Relaxed surfaces of BaCa4Pt2In (I4/mcm)

Miller indices refer to the conventional cell with roughly a = 8.1 Å, c = 14.5 Å. A slab's termination, or an adsorbate's site, needn't be the most stable one. Unless it was free, the lattice is the bulk crystal's, which may come from another functional.

A (112) slab with Ba4 beyond the crystal's formula (Ba10Ca24In6Pt12), relaxed in r2SCAN:
52
Lattice="9.275 0 0 0 11.3423 0 0 0 30.2369" pbc="T T F"
Ba 2.758 2.836 7.892
Ba 5.869 5.839 7.991
Ba 5.869 11.174 7.991
Ca 7.995 8.507 9.396
Ca 2.466 6.657 9.532
Pt 5.051 8.507 9.539
Ca 2.466 10.357 9.532
Pt 4.051 1.426 10.328
Pt 4.051 4.245 10.328
Ca 6.705 2.836 10.431
In 8.677 0.091 10.531
In 8.677 5.58 10.531
Ca 1.24 2.836 11.135
Ca 5.642 6.532 11.701
Pt 3.251 8.507 11.694
Ca 5.642 10.482 11.701
Ca 0.266 8.507 12.501
Ba 2.368 0.007 12.89
Ba 2.368 5.664 12.89
Ca 4.474 2.836 13.359
Ca 8.283 0.929 13.884
Ca 8.283 4.743 13.884
Pt 1.463 2.836 14.059
Ca 3.374 8.507 14.843
In 5.244 0.016 15.118
In 5.244 5.656 15.118
Pt 0.606 7.108 15.118
Pt 0.606 9.905 15.118
Ca 7.113 8.507 15.394
Pt 9.024 2.836 16.178
Ca 2.204 0.929 16.353
Ca 2.204 4.743 16.353
Ca 6.013 2.836 16.878
Ba 8.119 0.007 17.347
Ba 8.119 5.664 17.347
Ca 0.946 8.507 17.736
Ca 4.846 6.532 18.536
Pt 7.236 8.507 18.543
Ca 4.846 10.482 18.536
Ca 9.247 2.836 19.102
In 1.81 0.091 19.706
In 1.81 5.58 19.706
Ca 3.783 2.836 19.806
Pt 6.437 1.426 19.909
Pt 6.437 4.245 19.909
Ca 8.021 6.657 20.705
Pt 5.436 8.507 20.698
Ca 8.021 10.357 20.705
Ca 2.492 8.507 20.841
Ba 4.618 5.839 22.246
Ba 4.618 11.174 22.246
Ba 7.73 2.836 22.345

A (112) slab with Ba6Ca2 beyond the crystal's formula (Ba18Ca50In12Pt24), relaxed in r2SCAN:
104
Lattice="11.3423 0 0 0 18.55 0 0 0 30.2369" pbc="T T F"
Ba 2.836 15.796 7.892
Ba 5.849 3.393 8.015
Ba 11.165 3.393 8.015
Ba 5.836 12.678 8
Ba 11.177 12.678 8
Ca 2.836 6.04 8.107
Ca 8.507 1.277 9.401
Ca 8.507 10.562 9.407
Pt 8.507 4.234 9.542
Ca 6.622 6.82 9.509
Ca 10.392 6.82 9.509
Pt 8.507 13.506 9.537
Ca 6.657 16.087 9.526
Ca 10.357 16.087 9.526
Pt 1.425 14.509 10.329
Pt 4.246 14.509 10.329
Pt 1.408 5.206 10.374
Pt 4.264 5.206 10.374
In 0.091 0.594 10.532
In 5.58 0.594 10.532
Ca 2.836 2.573 10.454
Ca 2.836 11.864 10.46
In 0.068 9.902 10.578
In 5.603 9.902 10.578
Ca 2.836 8.016 11.021
Ca 2.836 17.309 11.135
Ca 6.546 3.63 11.72
Ca 10.467 3.63 11.72
Pt 8.507 6.038 11.664
Ca 6.535 12.921 11.709
Ca 10.478 12.921 11.709
Pt 8.507 15.306 11.692
Ca 8.507 9.013 12.501
Ca 8.507 18.287 12.503
Ba 0.014 6.916 12.882
Ba 5.657 6.916 12.882
Ba 0.006 16.187 12.888
Ba 5.665 16.187 12.888
Ca 2.836 4.81 13.359
Ca 2.836 14.087 13.374
Ca 0.926 0.993 13.887
Ca 4.745 0.993 13.887
Ca 0.936 10.263 13.89
Ca 4.735 10.263 13.89
Pt 2.836 7.827 14.033
Pt 2.836 17.087 14.061
Ca 8.507 5.906 14.828
Ca 8.507 15.176 14.841
In 0.013 4.035 15.121
In 5.658 4.035 15.121
Pt 7.107 8.669 15.118
Pt 9.906 8.669 15.118
In 0.013 13.303 15.116
In 5.658 13.303 15.116
Pt 7.108 17.944 15.118
Pt 9.905 17.944 15.118
Ca 8.507 2.162 15.396
Ca 8.507 11.432 15.409
Pt 2.836 0.251 16.176
Pt 2.836 9.511 16.204
Ca 0.936 7.074 16.347
Ca 4.735 7.074 16.347
Ca 0.926 16.345 16.35
Ca 4.745 16.345 16.35
Ca 2.836 3.251 16.862
Ca 2.836 12.528 16.878
Ba 0.006 1.151 17.349
Ba 5.665 1.151 17.349
Ba 0.014 10.421 17.355
Ba 5.657 10.421 17.355
Ca 8.507 8.325 17.736
Ca 8.507 17.601 17.734
Pt 8.507 2.032 18.545
Ca 6.535 4.417 18.528
Ca 10.478 4.417 18.528
Ca 6.546 13.708 18.517
Ca 10.467 13.708 18.517
Pt 8.507 11.3 18.573
Ca 2.836 0.029 19.102
Ca 2.836 9.322 19.216
In 0.068 7.436 19.659
In 5.603 7.436 19.659
In 0.091 16.744 19.705
In 5.58 16.744 19.705
Ca 2.836 5.473 19.777
Ca 2.836 14.765 19.783
Pt 1.425 2.829 19.908
Pt 4.246 2.829 19.908
Pt 1.408 12.132 19.863
Pt 4.264 12.132 19.863
Ca 6.657 1.251 20.71
Ca 10.357 1.251 20.71
Pt 8.507 3.832 20.7
Ca 6.622 10.518 20.727
Ca 10.392 10.518 20.727
Pt 8.507 13.104 20.695
Ca 8.507 6.775 20.83
Ca 8.507 16.061 20.836
Ca 2.836 11.298 22.13
Ba 5.836 4.659 22.237
Ba 11.177 4.659 22.237
Ba 5.849 13.944 22.222
Ba 11.165 13.944 22.222
Ba 2.836 1.541 22.345

A (112) slab with Ba2Ca2 beyond the crystal's formula (Ba8Ca26In6Pt12), relaxed in r2SCAN:
52
Lattice="9.275 0 0 0 11.3423 0 0 0 30.2369" pbc="T T F"
Ba 5.887 5.844 8.023
Ba 5.887 11.17 8.023
Ca 3.234 2.836 8.107
Ca 7.987 8.507 9.412
Ca 2.447 6.618 9.501
Pt 5.034 8.507 9.538
Ca 2.447 10.396 9.501
Pt 4.057 1.408 10.378
Pt 4.057 4.263 10.378
Ca 6.68 2.836 10.486
In 8.648 0.068 10.58
In 8.648 5.603 10.58
Ca 1.258 2.836 11.02
Ca 5.629 6.55 11.727
Pt 3.227 8.507 11.657
Ca 5.629 10.463 11.727
Ca 0.255 8.507 12.505
Ba 2.353 0.013 12.879
Ba 2.353 5.658 12.879
Ca 4.452 2.836 13.376
Ca 8.285 0.933 13.893
Ca 8.285 4.738 13.893
Pt 1.449 2.836 14.037
Ca 3.37 8.507 14.824
In 5.244 0.009 15.118
In 5.244 5.662 15.118
Pt 0.606 7.107 15.118
Pt 0.606 9.906 15.118
Ca 7.117 8.507 15.413
Pt 9.038 2.836 16.2
Ca 2.202 0.933 16.344
Ca 2.202 4.738 16.344
Ca 6.035 2.836 16.861
Ba 8.134 0.013 17.358
Ba 8.134 5.658 17.358
Ca 0.957 8.507 17.732
Ca 4.858 6.55 18.51
Ca 4.858 10.463 18.51
Pt 7.261 8.507 18.58
Ca 9.229 2.836 19.217
In 1.839 0.068 19.657
In 1.839 5.603 19.657
Ca 3.807 2.836 19.751
Pt 6.43 1.408 19.859
Pt 6.43 4.263 19.859
Ca 8.04 6.618 20.735
Pt 5.453 8.507 20.699
Ca 8.04 10.396 20.735
Ca 2.5 8.507 20.825
Ca 7.253 2.836 22.13
Ba 4.601 5.844 22.214
Ba 4.601 11.17 22.214

A (112) slab with Ba2Ca6 beyond the crystal's formula (Ba14Ca54In12Pt24), relaxed in r2SCAN:
104
Lattice="11.3423 0 0 0 18.55 0 0 0 30.2369" pbc="T T F"
Ba 11.108 3.419 8.038
Ba 5.841 12.659 8.017
Ba 11.158 12.657 8.019
Ca 2.928 5.889 8.106
Ca 2.826 15.305 8.099
Ca 5.85 3.474 8.503
Ca 8.456 1.304 9.379
Ca 8.501 10.56 9.419
Ca 6.645 6.794 9.506
Ca 10.423 6.838 9.52
Pt 8.497 13.514 9.534
Ca 6.607 16.098 9.496
Ca 10.383 16.101 9.493
Pt 8.476 4.237 9.583
Pt 1.425 5.204 10.379
Pt 4.302 5.166 10.422
Pt 1.399 14.49 10.368
Pt 4.253 14.496 10.374
Ca 2.826 2.575 10.463
Ca 2.83 11.864 10.478
In 0.037 0.625 10.558
In 5.589 0.659 10.591
In 0.065 9.9 10.585
In 5.6 9.89 10.577
Ca 2.832 7.993 10.987
Ca 2.817 17.292 11.011
Pt 8.494 15.327 11.648
Ca 10.48 3.629 11.744
Pt 8.529 6.044 11.681
Ca 6.539 12.924 11.724
Ca 10.456 12.919 11.721
Ca 6.6 3.64 11.849
Ca 8.519 9.013 12.506
Ca 8.512 18.31 12.495
Ba 0.025 6.903 12.888
Ba 5.66 6.94 12.888
Ba 0.002 16.196 12.868
Ba 5.652 16.222 12.867
Ca 2.858 4.807 13.376
Ca 2.833 14.102 13.361
Ca 0.93 0.981 13.892
Ca 4.73 0.999 13.913
Ca 0.933 10.256 13.885
Ca 4.729 10.269 13.889
Pt 2.837 7.824 14.034
Pt 2.83 17.105 14.03
Ca 8.513 5.907 14.838
Ca 8.496 15.183 14.805
In 0.021 4.019 15.129
Pt 7.106 8.68 15.12
Pt 9.908 8.658 15.117
In 0.002 13.298 15.083
In 5.65 13.319 15.108
Pt 7.109 17.949 15.119
Pt 9.904 17.939 15.118
In 5.67 4.04 15.154
Ca 8.518 2.155 15.432
Ca 8.5 11.43 15.399
Pt 2.841 0.232 16.207
Pt 2.834 9.514 16.203
Ca 0.942 7.069 16.347
Ca 0.941 16.339 16.323
Ca 4.741 16.357 16.345
Ca 4.738 7.081 16.351
Ca 2.838 3.236 16.876
Ca 2.813 12.531 16.861
Ba 0.012 10.398 17.349
Ba 5.646 10.435 17.349
Ba 0.019 1.116 17.37
Ba 5.669 1.142 17.368
Ca 8.494 8.325 17.731
Ca 8.502 17.578 17.742
Ca 10.413 13.698 18.388
Ca 6.557 4.419 18.516
Ca 10.475 4.414 18.513
Ca 6.533 13.709 18.493
Pt 8.519 2.01 18.589
Pt 8.485 11.294 18.556
Ca 2.854 0.046 19.226
Ca 2.839 9.345 19.249
In 0.082 16.678 19.646
In 0.071 7.448 19.66
In 5.606 7.438 19.652
In 5.634 16.713 19.679
Ca 2.841 5.473 19.759
Pt 1.369 12.171 19.815
Ca 2.845 14.763 19.774
Pt 1.418 2.842 19.862
Pt 4.273 2.848 19.869
Pt 4.246 12.134 19.858
Ca 6.631 1.237 20.744
Ca 10.406 1.24 20.74
Pt 8.517 3.824 20.703
Ca 6.59 10.5 20.717
Ca 10.369 10.544 20.731
Pt 8.538 13.101 20.654
Ca 8.513 6.778 20.818
Ca 8.557 16.034 20.857
Ca 11.164 13.864 21.733
Ca 2.845 2.032 22.138
Ca 2.744 11.449 22.131
Ba 5.856 4.68 22.218
Ba 11.172 4.679 22.22
Ba 5.906 13.919 22.198

A (112) slab with Ca4 beyond the crystal's formula (Ba6Ca28In6Pt12), relaxed in r2SCAN:
52
Lattice="9.275 0 0 0 11.3423 0 0 0 30.2369" pbc="T T F"
Ba 5.867 11.098 8.033
Ca 3.405 2.919 8.097
Ca 5.812 5.845 8.499
Ca 7.979 8.452 9.385
Ca 2.496 6.639 9.501
Ca 2.445 10.412 9.512
Pt 5.045 8.469 9.578
Pt 4.076 1.418 10.373
Pt 4.112 4.297 10.417
Ca 6.708 2.821 10.462
In 8.654 0.036 10.563
In 8.631 5.587 10.589
Ca 1.287 2.814 10.978
Pt 3.229 8.518 11.673
Ca 5.651 10.475 11.738
Ca 5.634 6.591 11.845
Ca 0.248 8.525 12.497
Ba 2.375 0.014 12.877
Ba 2.31 5.653 12.874
Ca 4.462 2.856 13.365
Ca 8.304 0.93 13.885
Ca 8.273 4.721 13.91
Pt 1.446 2.832 14.027
Ca 3.365 8.501 14.82
In 5.265 0.013 15.095
In 5.222 5.658 15.142
Pt 0.591 7.107 15.12
Pt 0.621 9.906 15.117
Ca 7.123 8.512 15.417
Pt 9.041 2.839 16.21
Ca 2.215 0.95 16.327
Ca 2.183 4.741 16.352
Ca 6.025 2.815 16.872
Ba 8.177 0.018 17.363
Ba 8.112 5.657 17.359
Ca 0.964 8.489 17.74
Ca 4.853 10.422 18.392
Ca 4.836 6.539 18.499
Pt 7.258 8.495 18.564
Ca 9.2 2.857 19.259
In 1.856 0.084 19.648
In 1.833 5.636 19.674
Pt 6.376 1.374 19.82
Ca 3.78 2.85 19.775
Pt 6.411 4.253 19.864
Ca 8.042 6.602 20.725
Pt 5.442 8.544 20.659
Ca 7.992 10.375 20.735
Ca 2.508 8.561 20.852
Ca 4.675 11.169 21.738
Ca 7.083 2.752 22.139
Ba 4.621 5.915 22.204

A (112) slab with Ca18In2Pt4 beyond the crystal's formula (Ba10Ca58In12Pt24), relaxed in r2SCAN:
104
Lattice="11.3423 0 0 0 18.55 0 0 0 30.2369" pbc="T T F"
Ba 11.106 12.678 8.022
Ca 2.827 5.732 8.086
Ca 2.927 15.145 8.078
Ca 5.872 3.47 8.517
Ca 11.129 3.469 8.517
Ca 5.85 12.731 8.487
Ca 8.502 1.322 9.328
Ca 8.458 10.567 9.386
Ca 6.614 6.776 9.513
Ca 10.38 6.778 9.512
Ca 6.653 16.05 9.49
Ca 10.418 16.101 9.502
Pt 8.499 4.232 9.615
Pt 8.475 13.505 9.568
Pt 1.376 5.146 10.402
Pt 4.281 5.15 10.405
Pt 4.301 14.441 10.396
Pt 1.423 14.478 10.352
Ca 2.831 2.545 10.462
Ca 2.825 11.835 10.452
In 0.045 0.649 10.571
In 5.622 0.639 10.564
In 0.035 9.875 10.554
In 5.589 9.911 10.585
Ca 2.817 7.958 10.945
Ca 2.831 17.262 10.963
Pt 8.494 6.039 11.703
Ca 10.485 12.899 11.727
Pt 8.53 15.323 11.662
Ca 6.595 12.911 11.831
Ca 6.574 3.623 11.861
Ca 10.423 3.616 11.857
Ca 8.511 9.018 12.495
Ca 8.519 18.318 12.479
Ba 0.013 6.918 12.884
Ba 5.64 6.945 12.881
Ba 0.021 16.197 12.861
Ba 5.662 16.237 12.859
Ca 2.857 14.091 13.35
Ca 2.833 4.802 13.369
Ca 0.935 0.979 13.907
Ca 4.726 0.992 13.912
Ca 0.937 10.25 13.88
Ca 4.723 10.27 13.901
Pt 2.83 7.828 14.023
Pt 2.837 17.109 14.017
Ca 8.495 5.913 14.835
Ca 8.512 15.191 14.801
In 0.008 4.019 15.132
Pt 7.107 8.674 15.119
Pt 9.907 8.664 15.118
In 0.028 13.297 15.081
In 5.663 13.319 15.105
Pt 9.902 17.934 15.117
Pt 7.111 17.954 15.12
In 5.644 4.04 15.155
Ca 8.502 2.147 15.436
Ca 8.518 11.425 15.402
Pt 2.834 0.229 16.22
Pt 2.841 9.509 16.214
Ca 0.948 7.068 16.336
Ca 0.946 16.346 16.325
Ca 4.736 16.359 16.33
Ca 4.734 7.088 16.357
Ca 2.814 3.246 16.887
Ca 2.838 12.535 16.868
Ba 0.009 1.101 17.378
Ba 5.65 1.141 17.376
Ba 0.031 10.393 17.356
Ba 5.658 10.42 17.353
Ca 8.502 8.32 17.742
Ca 8.495 17.57 17.758
Ca 10.418 4.426 18.406
Ca 6.59 13.721 18.38
Ca 10.439 13.715 18.376
Ca 6.529 4.439 18.51
Pt 8.519 11.298 18.534
Pt 8.483 2.015 18.574
Ca 2.84 0.076 19.273
Ca 2.854 9.38 19.292
In 0.082 7.427 19.652
In 5.636 7.462 19.683
In 0.049 16.699 19.673
In 5.626 16.689 19.666
Pt 1.37 2.897 19.841
Ca 2.847 5.503 19.785
Pt 1.39 12.187 19.832
Pt 4.295 12.191 19.835
Ca 2.84 14.793 19.775
Pt 4.248 2.86 19.885
Pt 8.515 13.105 20.622
Ca 6.596 1.237 20.735
Ca 10.36 1.288 20.747
Pt 8.539 3.833 20.669
Ca 6.634 10.56 20.725
Ca 10.4 10.562 20.724
Ca 8.556 6.771 20.851
Ca 8.512 16.016 20.909
Ca 5.885 13.869 21.72
Ca 11.141 13.868 21.72
Ca 11.164 4.607 21.75
Ca 2.744 2.193 22.159
Ba 5.907 4.659 22.215
Ca 2.844 11.606 22.15

A (112) slab with Ba6Ca2Pt2 beyond the crystal's formula (Ba10Ca18In4Pt10), relaxed in r2SCAN:
42
Lattice="9.275 0 0 0 11.3423 0 0 0 27.0775" pbc="T T F"
Ba 6.849 0.841 7.884
Ba 6.849 4.83 7.884
Pt 4.38 2.836 8.001
Ba 3.239 5.984 8.524
Ba 3.239 11.029 8.524
Ca 1.365 2.836 8.657
Ca 5.635 8.507 9.993
Ca 0.128 6.687 10.267
Pt 2.645 8.507 10.297
Ca 0.128 10.327 10.267
Ca 4.408 2.836 10.824
Pt 1.716 1.375 11.108
Pt 1.716 4.296 11.108
In 6.349 0.016 11.28
In 6.349 5.655 11.28
Ca 8.298 2.836 11.509
Ca 3.336 6.525 12.385
Ca 3.336 10.488 12.385
Pt 0.885 8.507 12.461
Ca 7.138 8.507 13.296
Ba 0 0 13.539
Ba 0 5.671 13.539
Ca 2.137 2.836 13.781
Pt 8.39 2.836 14.617
Ca 5.939 0.854 14.693
Ca 5.939 4.817 14.693
Ca 0.977 8.507 15.568
In 2.926 5.687 15.798
In 2.926 11.327 15.798
Pt 7.559 7.046 15.97
Pt 7.559 9.968 15.97
Ca 4.867 8.507 16.254
Ca 9.147 1.015 16.811
Pt 6.63 2.836 16.78
Ca 9.147 4.656 16.811
Ca 3.64 2.836 17.085
Ca 7.91 8.507 18.421
Ba 6.036 0.313 18.553
Ba 6.036 5.358 18.553
Pt 4.895 8.507 19.076
Ba 2.426 6.513 19.194
Ba 2.426 10.501 19.194

A (112) slab with Ba5Ca2InPt2 beyond the crystal's formula (Ba10Ca22In6Pt12), relaxed in r2SCAN:
50
Lattice="9.275 0 0 0 11.3423 0 0 0 29.2625" pbc="T T F"
Ba 9.105 5.952 7.68
Ba 9.105 11.061 7.68
Ba 2.144 2.836 8.321
Pt 8.377 2.836 8.986
Ca 5.964 0.984 9.099
Ca 5.964 4.687 9.099
In 2.871 5.745 10.096
Pt 7.645 7.125 10.078
Ca 4.934 8.507 10.133
Pt 7.645 9.888 10.078
In 2.871 11.269 10.096
Ca 1.071 8.507 10.284
Pt 6.696 2.836 11.243
Ca 9.114 0.898 11.256
Ca 9.114 4.773 11.256
Ca 3.685 2.836 11.937
Ba 5.787 5.725 12.384
Ba 5.787 11.288 12.384
Ca 7.91 8.507 12.917
Ca 2.493 6.611 13.431
Ca 2.493 10.403 13.431
Pt 4.91 8.507 13.519
Ca 6.825 2.836 14.317
In 8.711 0.02 14.631
Pt 4.074 1.448 14.631
Pt 4.074 4.223 14.631
In 8.711 5.651 14.631
Ca 1.323 2.836 14.945
Pt 3.237 8.507 15.743
Ca 5.655 6.611 15.832
Ca 5.655 10.403 15.832
Ca 0.238 8.507 16.345
Ba 2.36 5.725 16.878
Ba 2.36 11.288 16.878
Ca 4.462 2.836 17.326
Ca 8.308 0.898 18.006
Pt 1.451 2.836 18.019
Ca 8.308 4.773 18.006
Ca 7.077 8.507 18.979
Ca 3.213 8.507 19.13
In 5.276 5.745 19.167
Pt 0.502 7.125 19.184
Pt 0.502 9.888 19.184
In 5.276 11.269 19.167
Ca 2.184 0.984 20.163
Ca 2.184 4.687 20.163
Pt 9.045 2.836 20.277
Ba 6.004 2.836 20.941
Ba 8.317 5.952 21.582
Ba 8.317 11.061 21.582

A (112) slab with Ba8Pt2 beyond the crystal's formula (Ba12Ca16In4Pt10), relaxed in r2SCAN:
42
Lattice="9.275 0 0 0 11.3423 0 0 0 27.0775" pbc="T T F"
Ba 6.793 0.782 7.82
Ba 6.793 4.889 7.82
Pt 4.485 2.836 7.952
Ba 1.383 2.836 8.335
Ba 3.264 6.066 8.574
Ba 3.264 10.947 8.574
Ca 5.653 8.507 10.043
Ca 0.104 6.686 10.263
Pt 2.641 8.507 10.347
Ca 0.104 10.327 10.263
Ca 4.436 2.836 10.804
Pt 1.717 1.389 11.09
Pt 1.717 4.282 11.09
In 6.342 0.026 11.279
In 6.342 5.645 11.279
Ca 8.289 2.836 11.512
Ca 3.331 6.516 12.405
Ca 3.331 10.497 12.405
Pt 0.858 8.507 12.473
Ca 7.128 8.507 13.314
Ba 0 0 13.539
Ba 0 5.671 13.539
Ca 2.147 2.836 13.764
Pt 8.417 2.836 14.604
Ca 5.944 0.845 14.673
Ca 5.944 4.826 14.673
Ca 0.986 8.507 15.566
In 2.933 5.697 15.799
In 2.933 11.316 15.799
Pt 7.558 7.06 15.988
Pt 7.558 9.953 15.988
Ca 4.839 8.507 16.274
Pt 6.634 2.836 16.731
Ca 9.171 1.015 16.815
Ca 9.171 4.656 16.815
Ca 3.622 2.836 17.035
Ba 6.011 0.395 18.503
Ba 6.011 5.276 18.503
Ba 7.892 8.507 18.743
Pt 4.79 8.507 19.125
Ba 2.482 6.453 19.258
Ba 2.482 10.56 19.258

A (112) slab with Ba10Ca6Pt4 beyond the crystal's formula (Ba18Ca38In8Pt20), relaxed in r2SCAN:
84
Lattice="11.3423 0 0 0 18.55 0 0 0 27.0775" pbc="T T F"
Ba 4.755 2.441 7.843
Ba 0.833 11.703 7.875
Ba 4.812 11.702 7.892
Pt 2.817 14.193 7.994
Pt 2.741 4.819 8.081
Ca 1.004 2.482 8.364
Ba 11.048 5.978 8.457
Ba 5.949 15.319 8.523
Ba 11.024 15.312 8.515
Ba 5.968 6.018 8.559
Ca 2.823 7.902 8.689
Ca 2.802 17.246 8.658
Ca 8.531 3.62 9.983
Ca 8.492 12.923 9.971
Ca 10.343 9.109 10.247
Ca 10.33 18.442 10.246
Pt 8.519 6.602 10.277
Ca 6.696 9.141 10.264
Pt 8.495 15.92 10.276
Ca 6.665 18.426 10.258
Ca 2.82 14.151 10.813
Ca 2.835 4.872 10.881
Pt 1.39 7.564 11.141
Pt 4.309 7.556 11.123
Pt 1.364 16.84 11.098
Pt 4.278 16.839 11.103
In 5.662 2.925 11.263
In 0.002 12.195 11.262
In 5.647 12.204 11.277
In 0.004 2.93 11.372
Ca 2.844 0.982 11.531
Ca 2.832 10.262 11.52
Ca 6.545 5.936 12.39
Ca 10.494 5.945 12.386
Pt 8.51 8.374 12.445
Ca 6.519 15.221 12.375
Ca 10.475 15.217 12.359
Pt 8.501 17.668 12.445
Ca 8.503 2.135 13.297
Ca 8.503 11.4 13.262
Ba 0 0 13.539
Ba 5.671 0 13.539
Ba 0 9.275 13.539
Ba 5.671 9.275 13.539
Ca 2.839 7.15 13.815
Ca 2.839 16.415 13.781
Pt 2.841 0.882 14.632
Pt 2.833 10.176 14.633
Ca 0.868 3.333 14.718
Ca 4.823 3.329 14.702
Ca 0.848 12.605 14.692
Ca 4.797 12.614 14.687
Ca 8.499 17.568 15.547
Ca 8.51 8.288 15.558
In 11.339 15.62 15.706
In 5.695 6.346 15.8
In 11.34 6.355 15.815
In 5.681 15.625 15.814
Pt 9.952 10.986 15.936
Pt 7.064 1.711 15.975
Pt 9.978 1.71 15.98
Pt 7.034 10.994 15.955
Ca 8.507 13.678 16.197
Ca 8.523 4.399 16.265
Ca 1.012 0.108 16.832
Ca 4.677 0.124 16.819
Pt 2.848 2.631 16.802
Ca 0.999 9.441 16.831
Ca 4.646 9.409 16.814
Pt 2.823 11.948 16.801
Ca 2.851 5.627 17.106
Ca 2.811 14.93 17.094
Ca 8.54 1.304 18.42
Ca 8.519 10.648 18.389
Ba 5.374 12.532 18.519
Ba 0.318 3.238 18.563
Ba 5.393 3.231 18.555
Ba 0.295 12.572 18.621
Ca 10.338 16.068 18.713
Pt 8.601 13.731 18.997
Pt 8.526 4.357 19.084
Ba 6.531 6.848 19.185
Ba 10.509 6.847 19.202
Ba 6.587 16.109 19.234

A (112) slab with Ba5Ca8In beyond the crystal's formula (Ba16Ca52In12Pt22), relaxed in r2SCAN:
102
Lattice="11.3423 0 0 0 18.55 0 0 0 30.2369" pbc="T T F"
Ba 0.201 3.204 8.037
Ba 5.47 3.204 8.037
Ba 5.846 12.619 8.018
Ba 11.167 12.619 8.018
Ca 2.836 6.099 8.124
Ca 2.836 15.265 8.093
Ca 8.507 0.989 9.189
Ca 8.507 10.527 9.414
Ca 6.576 6.859 9.514
Ca 10.437 6.859 9.514
Pt 8.507 13.491 9.533
Ca 6.619 16.049 9.485
Ca 10.394 16.049 9.485
Pt 1.38 5.171 10.357
Pt 4.291 5.171 10.357
Pt 1.409 14.477 10.377
Pt 4.262 14.477 10.377
Ca 2.836 11.849 10.484
In 0.021 0.656 10.569
In 5.65 0.656 10.569
In 0.075 9.887 10.579
In 5.596 9.887 10.579
Ca 2.836 2.567 10.706
Ca 2.836 8.003 11.043
Ca 2.836 17.31 10.98
Ca 6.566 3.667 11.743
Ca 10.447 3.667 11.743
Pt 8.507 6.083 11.672
Ca 6.557 12.915 11.727
Ca 10.456 12.915 11.727
Pt 8.507 15.324 11.652
Ca 8.507 9.036 12.514
Ca 8.507 18.335 12.477
Ba 0.008 6.91 12.886
Ba 5.664 6.91 12.886
Ba 0.007 16.211 12.862
Ba 5.664 16.211 12.862
Ca 2.836 14.114 13.339
Ca 2.836 4.845 13.453
Ca 0.931 0.991 13.921
Ca 4.74 0.991 13.921
Ca 0.929 10.263 13.888
Ca 4.742 10.263 13.888
Pt 2.836 7.824 14.042
Pt 2.836 17.125 14.006
Ca 8.507 5.89 14.836
Ca 8.507 15.185 14.814
In 0.008 4.026 15.13
In 5.663 4.026 15.13
Pt 7.109 8.669 15.118
Pt 9.904 8.669 15.118
In 0.008 13.312 15.107
In 5.663 13.312 15.107
Pt 7.114 17.944 15.118
Pt 9.9 17.944 15.118
Ca 8.507 2.153 15.423
Ca 8.507 11.448 15.401
Pt 2.836 0.213 16.231
Pt 2.836 9.514 16.195
Ca 0.929 7.075 16.349
Ca 4.742 7.075 16.349
Ca 0.931 16.347 16.316
Ca 4.74 16.347 16.316
Ca 2.836 12.493 16.784
Ca 2.836 3.224 16.898
Ba 0.007 1.126 17.375
Ba 5.664 1.126 17.375
Ba 0.008 10.428 17.351
Ba 5.664 10.428 17.351
Ca 8.507 8.302 17.723
Ca 8.507 17.553 17.76
Ca 6.557 4.423 18.51
Ca 10.456 4.423 18.51
Ca 6.566 13.671 18.494
Ca 10.447 13.671 18.494
Pt 8.507 2.014 18.584
Pt 8.507 11.255 18.565
Ca 2.836 9.334 19.194
Ca 2.836 0.028 19.256
Ca 2.836 14.771 19.53
In 0.075 7.451 19.658
In 5.596 7.451 19.658
In 0.021 16.682 19.668
In 5.65 16.682 19.668
Ca 2.836 5.489 19.753
Pt 1.409 2.861 19.86
Pt 4.262 2.861 19.86
Pt 1.38 12.167 19.879
Pt 4.291 12.167 19.879
Pt 8.507 3.847 20.704
Ca 6.576 10.479 20.722
Ca 10.437 10.479 20.722
Ca 6.619 1.289 20.752
Ca 10.394 1.289 20.752
Ca 8.507 6.811 20.823
Ca 8.507 16.349 21.048
Ca 2.836 2.073 22.143
Ca 2.836 11.239 22.113
Ba 5.846 4.719 22.218
Ba 11.167 4.719 22.218
Ba 0.201 14.134 22.2
Ba 5.47 14.134 22.2
